Relaxed structures from a DFT study of Mn on Zn's site at the coherent twin boundary on (111) in ZnTe (F-43m)

They can include metastable forms and reference structures, such as a clean host or a free molecule. Learned potentials proposed many of the starting structures, and made any amorphous part.

A guest at one site (MnTe120Zn119, net moment 5 μB), relaxed in r2SCAN:
240
Lattice="12.9704 -7.4884 0 0 14.9769 0 0 0 35.3345" pbc="T T T"
Te 10.797 -3.739 2.627
Te 4.323 -0.059 2.607
Te 0.003 0.002 2.63
Te 8.644 0.002 2.63
Te 12.96 0.008 2.627
Te 10.821 3.749 2.627
Te 2.111 3.774 2.607
Te 6.536 3.774 2.607
Te 4.324 7.486 2.63
Te 8.657 7.496 2.627
Te 2.16 11.22 2.627
Te 6.487 11.22 2.627
Zn 8.647 -4.992 3.515
Zn 12.95 -4.99 3.513
Zn 6.494 -1.267 3.512
Zn 10.805 -1.246 3.514
Mn 4.324 2.496 3.513
Zn 8.668 2.498 3.513
Zn 10.813 6.243 3.514
Zn 2.15 6.258 3.513
Zn 6.498 6.258 3.513
Zn 0 9.985 3.515
Zn 4.324 9.98 3.514
Zn 2.153 13.709 3.513
Te 8.647 -4.992 6.161
Te 2.162 -1.248 6.161
Te 6.485 -1.248 6.161
Te 10.808 -1.248 6.161
Te 0 2.496 6.161
Te 4.324 2.496 6.223
Te 8.647 2.496 6.161
Te 2.162 6.24 6.161
Te 6.485 6.24 6.161
Te 10.809 6.241 6.161
Te 0 9.985 6.161
Te 4.324 9.984 6.161
Zn 10.809 -6.239 7.049
Zn 4.324 -2.497 7.05
Zn 8.646 -2.496 7.049
Zn 10.809 1.249 7.049
Zn 0 4.993 7.05
Zn 8.648 4.993 7.05
Zn 2.161 8.736 7.049
Zn 6.486 8.736 7.049
Zn 0.001 12.481 7.049
Zn 2.152 1.242 7.069
Zn 6.496 1.242 7.069
Zn 4.324 5.004 7.069
Te 10.808 -6.241 9.707
Te 4.323 -2.496 9.707
Te 8.647 -2.497 9.707
Te 2.157 1.245 9.721
Te 6.49 1.245 9.722
Te 10.809 1.248 9.707
Te 0 4.992 9.707
Te 4.323 4.998 9.722
Te 8.647 4.992 9.707
Te 2.162 8.737 9.707
Te 6.485 8.737 9.707
Te 0 12.48 9.707
Zn 8.647 -4.993 10.594
Zn 12.966 -4.991 10.599
Zn 6.486 -1.253 10.599
Zn 10.809 -1.248 10.594
Zn 4.323 2.496 10.594
Zn 8.651 2.497 10.599
Zn 2.158 6.244 10.599
Zn 6.489 6.244 10.599
Zn 10.808 6.24 10.594
Zn 0 9.984 10.594
Zn 4.323 9.985 10.594
Zn 2.161 13.724 10.599
Te 8.647 -4.992 13.239
Te 12.969 -4.991 13.243
Te 6.485 -1.25 13.243
Te 10.808 -1.248 13.239
Te 4.324 2.496 13.241
Te 8.649 2.497 13.243
Te 2.16 6.241 13.243
Te 6.487 6.241 13.243
Te 10.809 6.241 13.239
Te 0 9.985 13.239
Te 4.324 9.984 13.239
Te 2.162 13.727 13.243
Zn 10.807 -3.743 14.123
Zn 0 0 14.122
Zn 4.324 0 14.123
Zn 8.647 0 14.122
Zn 12.969 0.001 14.123
Zn 2.162 3.744 14.123
Zn 6.485 3.744 14.123
Zn 10.81 3.745 14.123
Zn 4.323 7.488 14.122
Zn 8.649 7.489 14.123
Zn 2.162 11.231 14.123
Zn 6.485 11.231 14.123
Te 6.485 -3.745 16.77
Te 10.808 -3.744 16.77
Te 0 0 16.769
Te 4.324 0 16.77
Te 8.647 0 16.769
Te 2.162 3.744 16.77
Te 6.485 3.744 16.77
Te 10.809 3.745 16.77
Te -0.001 7.489 16.77
Te 4.324 7.488 16.769
Te 8.648 7.489 16.77
Te 2.162 11.232 16.77
Zn 10.809 -6.24 17.652
Zn 4.324 -2.497 17.651
Zn 8.646 -2.496 17.652
Zn 2.162 1.248 17.651
Zn 6.485 1.248 17.651
Zn 10.808 1.248 17.652
Zn 0 4.992 17.651
Zn 4.324 4.992 17.651
Zn 8.647 4.992 17.651
Zn 2.162 8.736 17.652
Zn 6.485 8.736 17.652
Zn 0.001 12.481 17.652
Te 10.809 -6.24 20.298
Te 4.324 -2.496 20.298
Te 8.647 -2.496 20.298
Te 2.162 1.248 20.298
Te 6.485 1.248 20.298
Te 10.809 1.248 20.298
Te 0 4.992 20.298
Te 4.324 4.992 20.298
Te 8.647 4.992 20.298
Te 2.162 8.736 20.298
Te 6.485 8.736 20.298
Te 0 12.481 20.298
Zn 8.647 -4.992 21.18
Zn 2.162 -1.248 21.18
Zn 6.485 -1.248 21.18
Zn 10.809 -1.248 21.18
Zn 0 2.496 21.18
Zn 4.324 2.496 21.18
Zn 8.647 2.496 21.18
Zn 2.162 6.24 21.18
Zn 6.486 6.24 21.18
Zn 10.809 6.24 21.18
Zn 0 9.984 21.18
Zn 4.324 9.984 21.18
Te 8.647 -4.992 23.826
Te 2.162 -1.248 23.826
Te 6.485 -1.248 23.826
Te 10.809 -1.248 23.826
Te 0 2.497 23.826
Te 4.324 2.496 23.826
Te 8.647 2.497 23.826
Te 2.162 6.24 23.826
Te 6.486 6.24 23.826
Te 10.809 6.24 23.826
Te 0 9.985 23.826
Te 4.324 9.985 23.826
Zn 6.485 -3.744 24.714
Zn 10.809 -3.744 24.714
Zn 0.001 0 24.712
Zn 4.324 0 24.714
Zn 8.647 0 24.712
Zn 2.162 3.744 24.714
Zn 6.485 3.744 24.714
Zn 10.809 3.744 24.714
Zn 0 7.489 24.714
Zn 4.324 7.488 24.712
Zn 8.647 7.489 24.714
Zn 2.162 11.232 24.714
Te 6.486 -3.744 27.37
Te 10.809 -3.744 27.37
Te 0.001 0.001 27.368
Te 4.324 0 27.37
Te 8.646 0.001 27.368
Te 2.162 3.744 27.37
Te 6.485 3.744 27.37
Te 10.809 3.744 27.37
Te 0 7.489 27.37
Te 4.324 7.487 27.368
Te 8.647 7.489 27.37
Te 2.162 11.233 27.37
Zn 8.647 -4.992 28.257
Zn 2.162 -1.248 28.256
Zn 6.486 -1.248 28.256
Zn 10.807 -1.247 28.254
Zn 0.001 2.496 28.256
Zn 4.324 2.496 28.257
Zn 8.647 2.496 28.256
Zn 2.162 6.24 28.256
Zn 6.485 6.24 28.256
Zn 10.811 6.241 28.254
Zn 0 9.985 28.257
Zn 4.324 9.983 28.254
Te 8.647 -4.992 30.903
Te 2.163 -1.248 30.9
Te 6.485 -1.248 30.9
Te 10.805 -1.246 30.898
Te 0.001 2.497 30.9
Te 4.324 2.496 30.902
Te 8.647 2.497 30.9
Te 2.162 6.24 30.9
Te 6.486 6.24 30.9
Te 10.813 6.243 30.898
Te 0 9.985 30.903
Te 4.324 9.98 30.898
Zn 10.81 -6.239 31.784
Zn 8.646 -2.496 31.784
Zn 12.966 -2.493 31.775
Zn 2.162 1.248 31.785
Zn 6.486 1.248 31.785
Zn 10.808 1.249 31.784
Zn 4.324 4.993 31.785
Zn 8.652 4.995 31.775
Zn 2.161 8.735 31.784
Zn 6.486 8.735 31.784
Zn 0.002 12.481 31.784
Zn 4.324 12.476 31.775
Te 10.811 -6.239 34.432
Te 8.644 -2.495 34.432
Te 12.96 -2.49 34.42
Te 2.163 1.248 34.432
Te 6.485 1.248 34.432
Te 10.807 1.25 34.432
Te 4.324 4.992 34.432
Te 8.657 4.998 34.42
Te 2.162 8.734 34.432
Te 6.486 8.734 34.432
Te 0.003 12.482 34.432
Te 4.324 12.469 34.42
Zn 10.806 -3.743 35.314
Zn 0.001 0.001 35.316
Zn 4.324 -0.015 35.298
Zn 8.646 0.001 35.316
Zn 12.968 0.002 35.314
Zn 10.812 3.746 35.314
Zn 2.149 3.752 35.297
Zn 6.498 3.752 35.297
Zn 4.324 7.487 35.316
Zn 8.65 7.49 35.314
Zn 2.162 11.23 35.314
Zn 6.486 11.23 35.314

A guest at one site (MnTe120Zn119, net moment 5 μB), relaxed in r2SCAN:
240
Lattice="12.9704 -7.4884 0 0 14.9769 0 0 0 35.3345" pbc="T T T"
Te 6.486 -3.745 2.632
Te 10.81 -3.745 2.63
Te 4.324 0 2.632
Te 8.647 -0.001 2.633
Te 2.162 3.744 2.632
Te 6.486 3.744 2.631
Te 10.809 3.744 2.632
Te 0 7.488 2.631
Te 4.324 7.488 2.633
Te 8.648 7.488 2.63
Te 2.163 11.232 2.632
Te 0.001 -0.001 2.697
Zn 8.648 -4.993 3.514
Zn 2.173 -1.255 3.536
Zn 6.485 -1.248 3.515
Zn 10.809 -1.249 3.515
Zn 0 2.507 3.534
Zn 4.324 2.497 3.514
Zn 8.648 2.496 3.515
Zn 2.162 6.24 3.514
Zn 6.487 6.241 3.515
Zn 10.798 6.234 3.535
Zn 0.001 9.984 3.515
Zn 4.324 9.985 3.515
Te 8.647 -4.993 6.161
Te 2.168 -1.252 6.178
Te 6.486 -1.249 6.162
Te 10.809 -1.247 6.162
Te 0 2.503 6.176
Te 4.323 2.496 6.162
Te 8.646 2.495 6.162
Te 2.162 6.242 6.162
Te 6.484 6.239 6.162
Te 10.802 6.236 6.177
Te 0 9.984 6.162
Te 4.325 9.984 6.163
Zn 8.648 -2.496 7.05
Zn 10.808 1.249 7.05
Zn 4.322 4.992 7.05
Zn 6.486 8.735 7.05
Zn 10.808 -6.24 7.053
Zn 4.33 -2.5 7.058
Zn 2.163 1.249 7.053
Zn 6.485 1.247 7.05
Zn 0 5 7.057
Zn 8.641 4.988 7.057
Zn 2.162 8.737 7.05
Zn 0 12.479 7.054
Te 10.808 -6.24 9.71
Te 4.326 -2.498 9.713
Te 8.647 -2.496 9.707
Te 2.162 1.248 9.71
Te 6.485 1.247 9.707
Te 10.808 1.248 9.707
Te 0 4.995 9.712
Te 4.322 4.992 9.707
Te 8.644 4.991 9.712
Te 2.162 8.737 9.707
Te 6.485 8.735 9.707
Te 0 12.48 9.71
Zn 8.646 -4.992 10.595
Zn 2.162 -1.249 10.595
Zn 6.487 -1.248 10.596
Zn 10.808 -1.247 10.595
Zn 0 2.497 10.594
Zn 4.324 2.496 10.595
Zn 8.646 2.494 10.596
Zn 2.162 6.242 10.595
Zn 6.483 6.24 10.596
Zn 10.807 6.24 10.595
Zn 0 9.983 10.595
Zn 4.324 9.983 10.596
Te 8.647 -4.992 13.239
Te 2.162 -1.248 13.24
Te 6.486 -1.248 13.24
Te 10.808 -1.248 13.24
Te 0 2.496 13.239
Te 4.324 2.496 13.239
Te 8.647 2.495 13.24
Te 2.162 6.241 13.24
Te 6.484 6.24 13.24
Te 10.808 6.24 13.24
Te 0 9.984 13.24
Te 4.324 9.984 13.24
Zn 6.485 -3.744 14.121
Zn 10.808 -3.744 14.121
Zn 0 0 14.121
Zn 4.323 0 14.121
Zn 8.647 0 14.123
Zn 2.162 3.744 14.121
Zn 6.485 3.744 14.121
Zn 10.808 3.744 14.121
Zn 0 7.488 14.121
Zn 4.323 7.488 14.123
Zn 8.647 7.488 14.121
Zn 2.162 11.232 14.121
Te 6.485 -3.744 16.768
Te 10.809 -3.744 16.768
Te 0 0 16.768
Te 4.323 0 16.768
Te 8.647 0 16.769
Te 2.162 3.744 16.768
Te 6.485 3.744 16.768
Te 10.809 3.744 16.768
Te 0 7.488 16.768
Te 4.323 7.488 16.769
Te 8.647 7.488 16.768
Te 2.162 11.233 16.768
Zn 10.808 -6.24 17.65
Zn 2.162 1.248 17.65
Zn 10.809 1.248 17.65
Zn 0 4.992 17.65
Zn 8.647 4.992 17.65
Zn 4.323 -2.496 17.65
Zn 8.647 -2.496 17.65
Zn 6.485 1.248 17.65
Zn 4.323 4.992 17.65
Zn 2.161 8.737 17.65
Zn 6.485 8.737 17.65
Zn 0 12.481 17.65
Te 10.809 -6.24 20.297
Te 4.323 -2.496 20.297
Te 8.647 -2.496 20.297
Te 2.162 1.248 20.297
Te 6.485 1.249 20.297
Te 10.809 1.248 20.297
Te 0 4.992 20.297
Te 4.324 4.992 20.297
Te 8.647 4.993 20.297
Te 2.161 8.737 20.297
Te 6.485 8.737 20.297
Te 0 12.481 20.297
Zn 8.647 -4.992 21.179
Zn 2.162 -1.248 21.179
Zn 6.485 -1.248 21.178
Zn 10.808 -1.248 21.178
Zn 0 2.496 21.179
Zn 4.323 2.496 21.179
Zn 8.647 2.496 21.178
Zn 2.162 6.24 21.178
Zn 6.485 6.241 21.178
Zn 10.809 6.241 21.179
Zn 0 9.985 21.179
Zn 4.323 9.985 21.178
Te 8.646 -4.992 23.825
Te 2.162 -1.248 23.825
Te 6.485 -1.247 23.824
Te 10.808 -1.248 23.824
Te 0 2.496 23.825
Te 4.324 2.497 23.825
Te 8.648 2.496 23.824
Te 2.163 6.24 23.824
Te 6.485 6.242 23.824
Te 10.809 6.241 23.825
Te 0 9.984 23.826
Te 4.323 9.984 23.824
Zn 6.484 -3.743 24.71
Zn 10.809 -3.744 24.712
Zn 0 0 24.714
Zn 4.323 0 24.712
Zn 8.647 0 24.713
Zn 2.161 3.744 24.712
Zn 6.487 3.745 24.71
Zn 10.809 3.745 24.712
Zn 0 7.487 24.71
Zn 4.324 7.489 24.713
Zn 8.647 7.489 24.712
Zn 2.162 11.233 24.712
Te 6.482 -3.742 27.366
Te 10.809 -3.744 27.368
Te 0.001 0.001 27.371
Te 4.323 0.001 27.369
Te 8.647 0 27.37
Te 2.162 3.744 27.368
Te 6.489 3.747 27.366
Te 10.809 3.745 27.369
Te 0 7.485 27.366
Te 4.324 7.489 27.37
Te 8.648 7.489 27.368
Te 2.162 11.234 27.369
Zn 8.644 -4.99 28.247
Zn 4.328 2.499 28.248
Zn 0.001 9.98 28.248
Zn 2.162 -1.247 28.258
Zn 6.485 -1.247 28.256
Zn 10.809 -1.249 28.256
Zn 0.001 2.497 28.258
Zn 8.648 2.497 28.256
Zn 2.163 6.24 28.256
Zn 6.487 6.242 28.256
Zn 10.809 6.241 28.257
Zn 4.323 9.986 28.256
Te 8.638 -4.987 30.89
Te 10.809 -1.25 30.901
Te 2.162 -1.248 30.904
Te 6.484 -1.246 30.902
Te 0 2.496 30.902
Te 4.334 2.502 30.891
Te 8.649 2.497 30.901
Te 2.163 6.239 30.901
Te 6.488 6.242 30.902
Te 10.81 6.241 30.902
Te 0.001 9.973 30.891
Te 4.322 9.986 30.902
Zn 10.797 -6.233 31.77
Zn 4.324 -2.496 31.787
Zn 8.645 -2.495 31.783
Zn 6.488 1.249 31.784
Zn 10.809 1.245 31.783
Zn 2.175 1.256 31.767
Zn 0.001 4.992 31.785
Zn 4.326 4.995 31.783
Zn 8.649 4.992 31.786
Zn 2.163 8.734 31.784
Zn 6.484 8.738 31.783
Zn 0 12.466 31.768
Te 10.76 -6.211 34.413
Te 4.322 -2.495 34.435
Te 8.637 -2.488 34.431
Te 10.807 1.236 34.431
Te 2.213 1.278 34.412
Te 6.497 1.253 34.432
Te 0.001 4.989 34.434
Te 4.333 5.001 34.431
Te 8.65 4.993 34.434
Te 2.164 8.724 34.432
Te 6.474 8.741 34.431
Te 0 12.423 34.413
Zn 6.482 -3.743 35.319
Zn 10.796 -3.726 35.316
Mn 0.002 0 35.321
Zn 4.344 0.002 35.317
Zn 8.647 0.001 35.321
Zn 6.489 3.747 35.318
Zn 10.801 3.725 35.318
Zn 2.175 3.761 35.318
Zn 0 7.484 35.318
Zn 4.324 7.488 35.321
Zn 8.627 7.491 35.316
Zn 2.17 11.214 35.317
